Relaxed structures from a DFT study of BH3 adsorbed on Si(100)-(2×1), with one Cl on each dimer atom

They can include metastable forms and reference structures, such as a clean host or a free molecule. Learned potentials proposed many of the starting structures, and made any amorphous part.

A slab (BCl8H19Si56), relaxed in r2SCAN+rVV10 with the first 32 atoms held:
84
Lattice="10.8715 0 0 0 10.8715 0 0 0 28" pbc="T T F"
H 0.805 0.805 5.004
H 6.24 0.804 5
H 1.913 1.913 5.004
H 7.35 1.914 5
H 3.523 3.523 5.004
H 8.958 3.522 5
H 4.63 4.63 5.004
H 10.068 4.632 5
H 0.804 6.24 5
H 6.241 6.241 5.004
H 7.348 7.348 5.004
H 1.914 7.35 5
H 3.522 8.958 5
H 8.959 8.959 5.004
H 4.632 10.068 5
H 10.066 10.066 5.004
Si 0 0 5.927
Si 5.436 0 5.927
Si 2.718 2.718 5.927
Si 8.154 2.718 5.927
Si 0 5.436 5.927
Si 5.436 5.436 5.927
Si 2.718 8.154 5.927
Si 8.154 8.154 5.927
Si 4.077 1.359 7.286
Si 9.513 1.359 7.286
Si 1.359 4.077 7.286
Si 6.795 4.077 7.286
Si 4.077 6.795 7.286
Si 9.513 6.795 7.286
Si 1.359 9.513 7.286
Si 6.795 9.513 7.286
Si 8.136 0.018 8.644
Si 5.455 2.699 8.642
Si 10.853 2.742 8.642
Si 8.177 5.418 8.639
Si 2.695 5.459 8.647
Si 0.022 8.132 8.647
Si 5.412 8.173 8.642
Si 2.736 10.848 8.639
Si 1.358 1.355 9.921
Si 4.075 4.079 9.928
Si 6.799 6.796 9.921
Si 9.515 9.511 9.932
Si 6.795 1.359 10.068
Si 9.532 4.101 10.07
Si 1.358 6.796 10.088
Si 4.053 9.494 10.069
Si 2.71 2.717 11.246
Si 5.437 5.444 11.246
Si 8.159 8.144 11.253
Si 0.011 10.866 11.253
Si 8.172 2.738 11.433
Si 5.416 10.854 11.433
Si 0.006 5.455 11.505
Si 2.699 8.149 11.505
Si 9.584 1.329 12.688
Si 4.005 1.389 12.694
Si 1.426 4.009 12.75
Si 6.766 4.149 12.693
Si 4.145 6.729 12.749
Si 6.825 9.442 12.688
Si 9.453 6.883 12.775
Si 1.272 9.573 12.775
Si 5.01 3.145 13.869
Si 3.318 4.836 13.876
Si 8.574 10.452 13.865
Si 2.217 0.503 13.953
Si 0.501 2.21 13.951
Si 7.651 5.938 13.953
Si 5.944 7.653 13.951
Si 10.269 8.757 13.969
H 0.717 5.98 15.218
H 2.172 7.437 15.218
Cl 8.005 0.15 15.758
Cl 5.492 2.663 15.812
B 1.554 6.598 15.826
Cl 2.733 0.025 15.885
Cl 10.868 2.701 15.883
Cl 3.064 5.092 15.948
Cl 8.129 5.423 15.885
Cl 5.454 8.156 15.884
Cl 10.444 8.578 16.009
H 1.416 6.735 17.001

A slab (BCl8H19Si56), relaxed in r2SCAN+rVV10 with the first 32 atoms held:
84
Lattice="10.8715 0 0 0 10.8715 0 0 0 28" pbc="T T F"
H 0.805 0.805 5.004
H 6.24 0.804 5
H 1.913 1.913 5.004
H 7.35 1.914 5
H 3.523 3.523 5.004
H 8.958 3.522 5
H 4.63 4.63 5.004
H 10.068 4.632 5
H 0.804 6.24 5
H 6.241 6.241 5.004
H 7.348 7.348 5.004
H 1.914 7.35 5
H 3.522 8.958 5
H 8.959 8.959 5.004
H 4.632 10.068 5
H 10.066 10.066 5.004
Si 0 0 5.927
Si 5.436 0 5.927
Si 2.718 2.718 5.927
Si 8.154 2.718 5.927
Si 0 5.436 5.927
Si 5.436 5.436 5.927
Si 2.718 8.154 5.927
Si 8.154 8.154 5.927
Si 4.077 1.359 7.286
Si 9.513 1.359 7.286
Si 1.359 4.077 7.286
Si 6.795 4.077 7.286
Si 4.077 6.795 7.286
Si 9.513 6.795 7.286
Si 1.359 9.513 7.286
Si 6.795 9.513 7.286
Si 8.132 0.024 8.643
Si 5.457 2.698 8.643
Si 10.849 2.74 8.642
Si 8.176 5.414 8.643
Si 2.697 5.458 8.644
Si 0.024 8.132 8.642
Si 5.414 8.175 8.642
Si 2.74 10.85 8.643
Si 1.358 1.36 9.921
Si 4.077 4.078 9.925
Si 6.794 6.794 9.921
Si 9.516 9.515 9.918
Si 6.794 1.362 10.078
Si 9.513 4.077 10.078
Si 1.359 6.795 10.079
Si 4.077 9.51 10.077
Si 0.001 0.001 11.244
Si 2.714 2.718 11.242
Si 5.437 5.438 11.249
Si 8.155 8.157 11.236
Si 8.154 2.72 11.477
Si 0 5.434 11.477
Si 2.719 8.151 11.477
Si 5.435 10.87 11.47
Si 9.578 1.293 12.725
Si 4.006 1.42 12.717
Si 1.427 4.011 12.729
Si 6.724 4.14 12.732
Si 4.142 6.725 12.733
Si 9.443 6.864 12.719
Si 6.865 9.448 12.716
Si 1.293 9.576 12.724
Si 2.212 0.502 13.939
Si 0.503 2.213 13.938
Si 4.931 3.205 13.94
Si 7.637 5.953 13.929
Si 5.926 7.673 13.946
Si 10.367 8.657 13.937
Si 8.657 10.368 13.939
Si 3.225 4.926 13.95
Cl 5.449 2.648 15.846
Cl 8.294 5.427 15.842
Cl 5.402 8.271 15.837
Cl 2.694 0.016 15.878
Cl 0.011 2.701 15.876
Cl 2.719 5.425 15.879
Cl 10.866 8.161 15.87
Cl 8.173 10.858 15.876
H 5.752 5.461 17.084
B 6.762 5.487 17.717
H 7.203 4.465 18.147
H 7.17 6.529 18.127

A slab (BCl8H19Si56), relaxed in r2SCAN+rVV10 with the first 32 atoms held:
84
Lattice="10.8715 0 0 0 10.8715 0 0 0 28" pbc="T T F"
H 0.805 0.805 5.004
H 6.24 0.804 5
H 1.913 1.913 5.004
H 7.35 1.914 5
H 3.523 3.523 5.004
H 8.958 3.522 5
H 4.63 4.63 5.004
H 10.068 4.632 5
H 0.804 6.24 5
H 6.241 6.241 5.004
H 7.348 7.348 5.004
H 1.914 7.35 5
H 3.522 8.958 5
H 8.959 8.959 5.004
H 4.632 10.068 5
H 10.066 10.066 5.004
Si 0 0 5.927
Si 5.436 0 5.927
Si 2.718 2.718 5.927
Si 8.154 2.718 5.927
Si 0 5.436 5.927
Si 5.436 5.436 5.927
Si 2.718 8.154 5.927
Si 8.154 8.154 5.927
Si 4.077 1.359 7.286
Si 9.513 1.359 7.286
Si 1.359 4.077 7.286
Si 6.795 4.077 7.286
Si 4.077 6.795 7.286
Si 9.513 6.795 7.286
Si 1.359 9.513 7.286
Si 6.795 9.513 7.286
Si 8.132 0.021 8.642
Si 5.457 2.696 8.643
Si 10.85 2.741 8.642
Si 8.175 5.415 8.643
Si 2.696 5.458 8.642
Si 0.022 8.132 8.643
Si 5.415 8.176 8.643
Si 2.741 10.849 8.642
Si 1.362 1.362 9.918
Si 4.076 4.077 9.92
Si 6.795 6.795 9.924
Si 9.512 9.512 9.921
Si 6.795 1.357 10.076
Si 9.513 4.079 10.077
Si 1.36 6.795 10.077
Si 4.077 9.512 10.079
Si 0.002 0.003 11.236
Si 2.719 2.719 11.243
Si 5.433 5.436 11.242
Si 8.154 8.155 11.247
Si 8.153 2.717 11.47
Si 0.002 5.437 11.475
Si 2.719 8.152 11.476
Si 5.438 10.869 11.476
Si 9.583 1.294 12.716
Si 4.011 1.423 12.723
Si 1.426 4.012 12.725
Si 6.726 4.139 12.717
Si 4.145 6.729 12.729
Si 9.443 6.857 12.728
Si 6.861 9.444 12.731
Si 1.291 9.582 12.718
Si 2.213 0.504 13.937
Si 0.504 2.216 13.937
Si 4.932 3.219 13.937
Si 3.223 4.931 13.939
Si 7.65 5.925 13.939
Si 5.943 7.645 13.947
Si 10.357 8.668 13.925
Si 8.648 10.388 13.945
Cl 8.134 0.094 15.845
Cl 8.163 5.378 15.85
Cl 0.131 8.134 15.836
Cl 2.71 0.011 15.871
Cl 0.015 2.708 15.873
Cl 5.418 2.728 15.873
Cl 2.732 5.416 15.877
Cl 5.443 8.146 15.877
H 8.484 8.18 17.181
B 9.518 8.207 17.775
H 9.984 7.186 18.18
H 9.946 9.248 18.163
